Relaxed structures: amorphous B59C41 at 1.949 g/cm³

A learned potential made each cell by melting and quenching, and DFT then relaxed it at 0 K.

A cell of the glass, at a fixed density (B58C40), relaxed in r2SCAN+rVV10:
98
Lattice="9.8081 0 0 0 9.8081 0 0 0 9.8081" pbc="T T T"
B 4.661 9.241 0.023
C 2.09 4.104 0.061
C 8.885 9.582 0.176
B 7.355 0.431 0.393
C 4.491 2.82 0.379
B 3.767 1.483 0.468
B 3.607 4.109 0.506
C 1.107 5.139 0.476
C 6.885 7.481 0.485
B 9.036 3.281 0.649
B 4.737 5.937 0.608
C 3.35 8.459 0.575
C 1.996 8.888 0.564
C 9.55 4.803 0.818
B 6.171 8.929 0.763
B 0.954 3.29 0.939
B 1.74 6.469 1.04
B 9.28 8.239 0.976
B 3.451 6.963 1.065
C 1.005 7.916 1.096
B 3.855 0.03 1.452
C 8.092 7.235 1.497
B 8.532 0.429 1.646
B 5.327 3.367 1.555
C 4.707 4.764 1.611
B 8.975 5.964 1.851
B 8.701 2.282 2.034
B 6.765 7.933 2.122
B 6.993 9.753 2.058
B 4.528 6.268 2.31
B 0.5 2.948 2.536
B 2.803 6.272 2.728
B 0.889 7.699 2.75
B 5.974 2.638 2.815
B 3.677 4.813 2.845
C 6.299 0.945 2.98
C 3.994 9.71 3.008
B 9.216 1.307 3.115
C 0.139 6.332 3.073
C 5.597 7.276 3.097
B 1.338 5.313 3.282
B 7.442 2.083 3.379
B 4.311 8.143 3.475
B 2.515 0.122 3.648
C 5.06 0.788 3.608
C 1.028 3.81 3.731
B 6.249 6.133 3.797
B 2.681 7.622 3.773
C 1.51 8.69 3.838
C 3.666 3.712 3.894
B 2.357 2.968 4.021
B 6.671 3.51 4.192
C 7.026 5.033 4.23
B 4.979 3.175 4.311
C 9.522 0.794 4.524
C 2.316 1.451 4.455
B 9.783 5.969 4.624
B 0.187 9.049 4.748
B 4.733 1.461 4.968
C 7.304 2.181 4.957
B 0.328 4.314 5.086
B 8.24 5.368 5.084
B 0.978 1.295 5.244
B 8.458 1.317 5.515
C 3.366 1.206 5.568
B 5.934 2.634 5.595
C 9.224 6.806 5.791
C 9.136 8.248 5.763
C 0.108 3.83 6.557
C 1.267 1.33 6.749
C 8.379 5.935 6.672
C 2.742 1.065 6.773
B 8.267 9.045 6.764
C 8.673 4.431 6.909
C 8.43 0.817 6.953
B 6.144 2.829 7.233
B 0.741 2.729 7.504
B 7.38 6.626 7.637
B 0.049 0.875 7.663
B 7.503 1.78 7.717
C 7.664 3.569 7.666
C 7.226 8.268 7.736
B 5.923 9.005 7.83
B 3.459 0.826 8.081
C 4.869 0.129 8.308
B 5.88 1.457 8.272
B 6.504 4.232 8.482
C 6.578 5.764 8.602
B 1.811 2.852 8.963
B 8.034 2.864 9.07
C 0.118 0.585 9.227
B 0.014 2.277 9.18
B 5.666 2.924 9.169
C 2.608 1.482 9.259
C 7.009 1.674 9.312
B 7.55 8.635 9.327
B 1.564 0.374 9.643
C 6.065 6.367 9.729

A cell of the glass, at a fixed density (B60C42), relaxed in r2SCAN+rVV10:
102
Lattice="9.941 0 0 0 9.941 0 0 0 9.941" pbc="T T T"
B 1.993 6.806 0.214
B 2.529 5.044 0.398
B 3.177 8.04 0.433
C 8.693 2.641 0.536
C 7.613 5.211 0.515
B 2.76 9.678 0.488
B 5.745 6.97 0.568
C 0.447 7.072 0.624
B 4.547 9.148 0.632
C 0.08 1.957 0.711
C 3.937 2.177 0.676
B 8.538 4.067 1.128
B 2.369 1.475 1.177
C 7.388 0.222 1.27
C 6.767 6.018 1.283
B 3.441 6.294 1.282
B 4.03 0.74 1.383
C 4.539 7.605 1.389
C 3.547 4.833 1.51
B 8.162 1.521 1.578
C 1.063 2.272 1.653
B 3.952 3.385 1.846
C 0.021 7.309 1.904
C 9.308 4.273 2.458
C 6.817 9.578 2.524
B 5.191 9.785 2.487
B 0.674 3.409 2.723
B 7.035 6.336 2.741
B 8.602 7.129 2.749
B 4.59 7.808 3.05
B 3.976 1.007 3.124
C 8.229 1.744 3.128
B 7.236 8.15 3.171
C 4.023 2.641 3.325
B 8.401 3.246 3.334
B 0.618 7.477 3.356
B 8.713 5.4 3.458
B 7.227 0.663 3.7
C 5.999 7.206 3.654
B 3.106 8.317 3.75
B 1.497 8.872 3.927
B 9.401 1.164 4.013
B 4.438 9.516 4.022
B 2.765 9.916 3.964
C 1.303 3.368 4.202
B 2.822 2.973 4.327
C 9.679 6.499 4.261
C 7.909 4.26 4.368
B 8.868 7.913 4.393
B 9.816 9.458 4.534
B 1.328 0.518 4.554
C 0.662 1.954 4.724
B 4.543 2.636 4.805
B 6.149 6.8 5.046
C 6.798 0.459 5.193
B 0.833 4.342 5.437
B 5.46 9.507 5.434
C 0.205 5.808 5.518
C 7.488 4.025 5.636
C 8.938 8.732 5.699
B 8.32 0.216 5.819
B 6.316 1.834 5.769
C 3.404 2.735 5.84
B 0.189 2.22 6.227
B 4.639 2.061 6.409
C 6.312 6.447 6.426
B 7.736 2.618 6.573
B 6.997 5.12 6.663
C 9.867 6.415 6.728
C 8.917 1.377 6.772
C 0.926 3.546 6.823
B 9.168 7.792 6.889
C 5.103 8.91 6.868
B 2.439 3.104 6.991
B 3.847 7.997 7.234
B 2.988 6.733 7.257
B 5.729 7.485 7.441
B 6.358 2.243 7.555
C 5 1.617 7.91
B 5.216 9.926 8.035
C 7.446 3.162 8.113
B 0.862 4.483 8.135
C 7.329 4.618 8.073
C 0.344 5.963 8.068
C 9.03 1.041 8.371
B 1.997 6.013 8.38
C 8.727 8.059 8.408
C 2.957 3.216 8.461
B 7.469 7.108 8.754
B 2.983 7.453 8.75
B 8.412 9.546 8.806
B 8.295 2.293 9.045
B 4.212 2.499 9.012
C 2.052 4.287 9.104
C 7.553 5.538 9.051
B 9.726 6.993 9.143
C 6.02 7.676 9.094
B 0.385 1.031 9.399
C 5.623 9.174 9.367
B 2.617 2.006 9.453
C 1.897 0.673 9.584
B 7.053 9.709 9.86

A cell of the glass, at a fixed density (B58C40), relaxed in r2SCAN+rVV10:
98
Lattice="9.8081 0 0 0 9.8081 0 0 0 9.8081" pbc="T T T"
B 6.594 3.901 0
C 5.581 2.616 0.196
B 3.677 7.045 0.202
B 8.851 5.414 0.259
B 2.02 8.482 0.25
C 5.956 6.607 0.454
C 6.532 0.073 0.557
C 7.919 4.266 0.679
C 0.502 5.52 0.666
B 7.57 6.651 0.675
C 1.393 1.621 0.894
B 6.538 1.623 0.885
B 4.962 4.023 0.931
B 0.845 0.223 1.235
B 4.489 8.704 1.221
C 4.808 7.113 1.326
B 7.719 9.07 1.309
C 8.335 3.396 1.687
B 0.874 4.554 1.827
C 1.664 8.735 1.807
C 9.116 9.657 1.764
B 5.679 0.069 1.919
C 7.559 2.15 1.938
C 7.633 7.61 1.864
C 9.591 3.488 2.307
B 8.75 1.222 2.401
B 1.308 2.172 2.404
B 0.281 8.598 2.479
C 2.242 4.389 2.604
B 4.298 9.65 2.659
B 4.99 4.685 2.787
B 4.64 6.429 2.774
B 2.827 8.852 2.928
C 2.375 3.068 3.076
B 6.713 1.986 3.232
C 9.778 2.139 3.157
B 7.574 6.936 3.204
B 3.328 5.302 3.306
B 5.498 0.68 3.512
B 6.209 5.873 3.598
C 0.011 7.978 3.856
B 3.438 6.879 4.01
C 3.032 3.008 4.337
C 8.677 7.296 4.264
B 4.12 4.12 4.429
B 5.886 4.189 4.41
C 2.681 8.303 4.376
B 5.129 6.988 4.467
B 9.529 2.678 4.622
C 6.799 2.777 4.606
B 1.205 8.203 4.849
B 5.776 1.714 5.177
B 3.345 5.583 5.195
B 5.496 9.725 5.22
C 8.103 2.865 5.347
B 6.169 5.704 5.335
C 5.373 8.221 5.374
B 3.725 8.15 5.606
B 2.299 2.613 5.654
C 0.795 2.903 5.656
B 4.894 4.742 5.835
B 8.416 7.032 5.784
C 0.899 8.153 6.326
C 5.53 0.962 6.402
C 2.099 5.535 6.401
C 7.105 6.434 6.374
B 0.995 6.612 6.358
B 1.63 4.01 6.581
B 6.184 7.764 6.627
C 8.331 3.038 6.75
C 9.47 7.43 6.799
B 0.141 2.856 7.067
C 2.636 2.844 7.174
C 3.351 7.908 7.158
B 5.091 4.284 7.493
B 1.851 8.162 7.517
B 7.344 3.632 7.65
B 2.888 6.401 7.587
C 5.568 1.021 7.808
B 7.336 5.884 7.792
C 1.4 2.745 8.045
B 3.862 3.278 7.989
C 5.936 8.265 8.093
C 6.47 4.625 8.282
B 4.267 8.375 8.33
B 9.439 7.414 8.352
B 5.048 2.26 8.535
B 6.021 9.66 8.779
C 1.088 7.821 8.893
C 8.159 6.667 8.954
B 6.6 7.319 9.064
B 3.886 4.637 9.231
C 2.981 5.922 9.161
B 1.909 2.413 9.543
B 5.583 5.226 9.543
B 1.497 6.31 9.617
B 3.824 2.935 9.711
C 3.571 8.649 9.731

A cell of the glass, at a fixed density (B60C42), relaxed in r2SCAN+rVV10:
102
Lattice="9.941 0 0 0 9.941 0 0 0 9.941" pbc="T T T"
C 4.281 5.554 0.04
C 5.569 2.957 0.136
B 3.299 1.017 0.464
C 8.348 2.115 0.507
C 7.242 9.597 0.456
C 0.705 5.623 0.559
B 7.121 2.927 0.674
C 9.077 7.868 0.799
C 1.118 2.934 0.915
B 5.863 0.177 1.04
B 1.715 4.489 1.02
B 3.451 4.579 1.102
B 9.48 2.858 1.18
B 4.306 3.049 1.332
B 0.27 7.002 1.316
B 4.638 5.932 1.467
B 8.301 9.066 1.466
B 5.985 3.618 1.638
C 3.309 1.824 1.833
B 9.696 5.368 1.811
B 7.516 4.304 1.926
B 1.929 2.57 2.223
C 8.973 3.991 2.2
B 6.219 5.322 2.291
B 4.646 4.329 2.539
B 3.914 7.143 2.503
C 5.647 0.534 2.571
B 5.557 6.852 2.606
C 0.951 7.618 2.775
B 4.369 1.445 2.914
B 2.441 7.408 2.861
C 8.33 9.757 2.961
B 9.8 6.54 3.072
B 5.236 9.033 3.132
B 0.086 4.427 3.22
C 6.358 7.992 3.219
B 7.065 0.719 3.297
B 7.842 8.289 3.33
B 7.025 6.526 3.378
B 3.653 8.542 3.365
B 0.887 9.063 3.408
C 9.597 0.085 3.666
B 1.203 3.297 3.777
C 8.46 6.939 3.855
C 2.37 9.06 3.995
B 4.383 3.813 4.169
C 4.333 2.206 4.34
C 7.167 1.701 4.502
C 9.632 1.131 4.609
C 8.469 1.93 4.994
B 5.794 2.245 5.091
C 1.543 2.912 5.315
B 3.158 3.033 5.342
B 8.886 7.045 5.368
B 0.97 1.417 5.468
B 2.219 8.995 5.514
C 4.104 4.428 5.62
B 4.191 1.632 5.897
B 5.599 3.94 6.14
B 8.254 4.482 6.078
C 9.238 5.68 6.068
C 8.827 2.957 6.189
B 3.486 5.755 6.203
C 1.974 6.244 6.15
C 9.128 8.427 6.155
C 6.763 4.932 6.338
C 1.545 0.268 6.446
C 1.858 7.646 6.387
B 3.292 0.288 6.482
B 0.448 3.416 6.476
B 0.678 8.697 6.467
B 7.937 9.213 6.483
B 0.74 5.437 6.554
B 5.548 2.336 6.758
B 4.105 3.371 6.912
C 6.818 6.179 6.957
B 8.311 2.047 7.23
B 3.216 7.943 7.237
B 8.336 6.334 7.265
C 4.16 6.683 7.302
B 6.694 9.749 7.402
B 5.675 7.108 7.511
C 6.212 1.326 7.829
C 0.763 4.359 7.797
C 3.518 9.319 7.791
B 2.28 0.382 7.974
C 7.764 1.02 8.102
C 3.511 3.983 8.258
C 5.998 8.448 8.301
B 1.993 3.655 8.455
B 3.9 5.597 8.507
C 8.998 6.509 8.643
B 4.755 9.337 8.705
B 0.129 5.421 8.991
C 2.185 1.223 9.259
B 5.472 1.566 9.259
B 7.201 8.463 9.28
C 1.657 2.505 9.529
C 8.493 7.535 9.475
B 4.419 3.976 9.578
B 7.939 0.89 9.658
C 4.684 0.384 9.923

A cell of the glass, at a fixed density (B58C40), relaxed in r2SCAN+rVV10:
98
Lattice="9.8081 0 0 0 9.8081 0 0 0 9.8081" pbc="T T T"
B 1.811 1.433 0.018
B 2.009 5.95 0.046
B 9.003 0.924 0.113
B 4.308 1.93 0.213
C 4.225 3.532 0.198
B 2.766 4.175 0.204
B 7.065 6.754 0.222
B 2.459 7.959 0.306
C 7.461 0.214 0.385
B 5.387 6.199 0.406
B 0.897 8.767 0.475
C 0.668 0.544 0.647
B 6.573 1.595 0.596
B 1.546 3.601 1.427
C 1.932 5.056 1.39
B 9.688 7.737 1.411
B 7.3 8.86 1.41
C 5.286 1.651 1.497
B 8.034 7.213 1.617
B 4.685 3.157 1.693
B 2.548 6.488 1.728
B 4.422 6.654 1.761
B 1.604 8.172 1.951
B 1.391 0.934 2.114
B 4.702 8.229 2.256
B 5.01 0.368 2.352
C 1.717 2.431 2.435
B 5.419 5.422 2.462
C 6.138 8.951 2.476
B 0.775 6.965 2.75
C 4.514 4.137 2.874
B 3.653 9.417 2.851
C 2.024 9.464 2.885
B 3.767 5.585 2.964
C 7.672 6.6 3.036
C 6.638 5.731 3.351
B 2.676 2.468 3.499
C 6.264 8.736 3.858
C 0.275 6.873 4.145
B 4.806 3.425 4.232
C 3.232 6.466 4.163
B 8.574 7.02 4.215
B 3.706 8.019 4.214
C 2.805 9.348 4.205
C 3.694 2.242 4.582
C 6.621 5.179 4.739
B 3.781 0.644 4.822
B 7.466 8.903 4.835
C 5.209 8.379 4.914
C 2.306 5.949 5.077
C 5.894 4.05 5.184
C 7.628 0.525 5.335
C 1.012 6.602 5.34
C 7.902 7.567 5.595
B 6.238 1.008 5.781
B 3.19 3.06 5.823
B 7.366 6.041 5.807
C 4.98 9.746 5.781
B 2.633 4.706 5.941
B 6.054 7.453 5.883
B 8.833 0.952 5.989
C 5.934 3.565 6.595
C 0.389 6.675 6.617
C 5.896 2.193 6.781
B 8.953 7.612 6.846
C 0.087 1.358 6.87
B 1.451 1.723 6.963
C 2.805 2.306 7.209
C 7.328 5.733 7.332
C 2.156 4.838 7.413
B 5.956 6.562 7.357
B 5.001 9.68 7.402
B 0.824 5.685 7.654
B 6.103 4.675 7.752
C 5.404 1.397 7.966
B 8.923 1.307 8.161
B 3.825 1.507 8.174
B 2.171 3.468 8.166
C 8.65 8.175 8.261
B 7.455 7.036 8.385
B 3.06 5.562 8.476
B 4.737 5.881 8.551
B 8.092 9.674 8.628
B 7.972 5.275 8.714
B 6.294 0.217 8.809
C 5.133 8.847 8.813
C 9.528 5.045 8.906
B 5.704 7.352 8.917
C 8.81 2.457 9.223
B 0.077 3.549 9.248
C 0.501 6.166 9.349
B 0.005 7.666 9.314
C 6.877 4.324 9.387
B 5.346 4.489 9.45
C 3.228 0.865 9.484
B 3.7 9.148 9.503
C 1.552 3.036 9.599
B 7.411 2.861 9.688

A cell of the glass, at a fixed density (B60C42), relaxed in r2SCAN+rVV10:
102
Lattice="9.941 0 0 0 9.941 0 0 0 9.941" pbc="T T T"
C 1.363 1.109 0.011
C 3.803 8.904 0.019
B 9.889 8.162 0.221
B 7.467 8.433 0.34
B 1.516 6.219 0.384
B 7.284 5.205 0.535
B 1.231 4.494 0.573
B 3.654 7.579 0.925
B 2.502 1.985 0.987
C 5.788 5.541 0.983
C 6.183 8.383 0.968
B 9.528 3.947 1.217
B 5.286 7.098 1.25
B 0.858 0.344 1.293
C 5.905 2.902 1.255
C 2.28 3.501 1.273
B 4.104 9.749 1.305
B 4.998 4.209 1.357
C 2.402 6.828 1.586
C 0.379 8.755 1.574
C 8.142 4.609 1.689
C 5.547 9.397 1.762
C 3.636 1.198 1.863
B 5.237 1.61 1.891
B 7.365 3.233 1.951
C 3.435 4.183 2.023
B 0.879 3.685 2.269
B 1.727 8.153 2.265
B 3.211 5.716 2.414
B 9.38 9.779 2.378
C 6.224 0.459 2.577
B 7.804 0.704 2.606
B 9.744 2.38 2.571
C 0.463 0.982 2.692
B 5.635 6.156 2.719
C 8.17 2.208 2.903
B 8.063 5.078 3.223
B 3.812 3.244 3.253
B 3.173 1.722 3.43
B 1.679 0.531 3.564
C 4.2 6.084 3.586
C 2.239 8.948 3.563
C 6.841 5.979 3.701
B 0.53 3.854 4.025
B 5.932 0.388 4.102
B 5.508 5.065 4.132
B 8.091 2.997 4.295
C 4.968 3.628 4.264
C 8.964 4.392 4.364
B 3.786 4.718 4.47
B 4.143 7.309 4.554
C 3.045 8.446 4.608
B 2.142 1.796 4.83
B 5.658 2.509 5.046
C 6.375 6.029 5.147
C 5.083 1.035 5.183
C 1.455 3.293 5.263
B 3.597 1.002 5.356
B 2.481 4.586 5.506
C 6.362 9.891 5.522
C 7.18 2.571 5.595
C 5.343 7.155 5.61
B 8.732 4.849 5.864
C 2.255 0.657 6.042
B 2.679 9.098 6.002
B 6.243 8.403 6.096
B 7.21 1.064 6.218
C 7.275 5.418 6.264
C 2.258 5.775 6.515
B 0.621 3.28 6.593
B 7.166 3.681 6.696
C 9.728 4.509 7.037
B 0.783 5.798 6.988
C 4.599 6.79 6.986
C 3.089 6.851 6.966
B 1.559 0.89 7.397
C 6.99 8.03 7.44
C 2.578 8.206 7.366
C 7.861 0.738 7.635
B 9.163 1.438 7.641
C 0.531 2.044 7.587
B 6.449 4.933 7.705
B 7.535 6.323 7.681
B 0.15 7.015 7.841
B 8.595 7.685 7.947
B 5.03 5.688 8.028
B 7.826 9.184 8.147
B 5.568 7.422 8.186
B 7.14 3.543 8.45
B 1.374 8.452 8.386
B 9.137 4.421 8.539
B 7.372 1.84 8.69
B 2.96 9.152 8.736
C 1.749 0.135 8.753
C 7.699 5.084 8.922
B 0.571 2.33 9.245
C 0.832 7.219 9.284
C 8.566 8.477 9.412
B 5.02 6.179 9.613
C 0 3.683 9.667
B 5.117 8.072 9.69
B 6.554 2.508 9.817
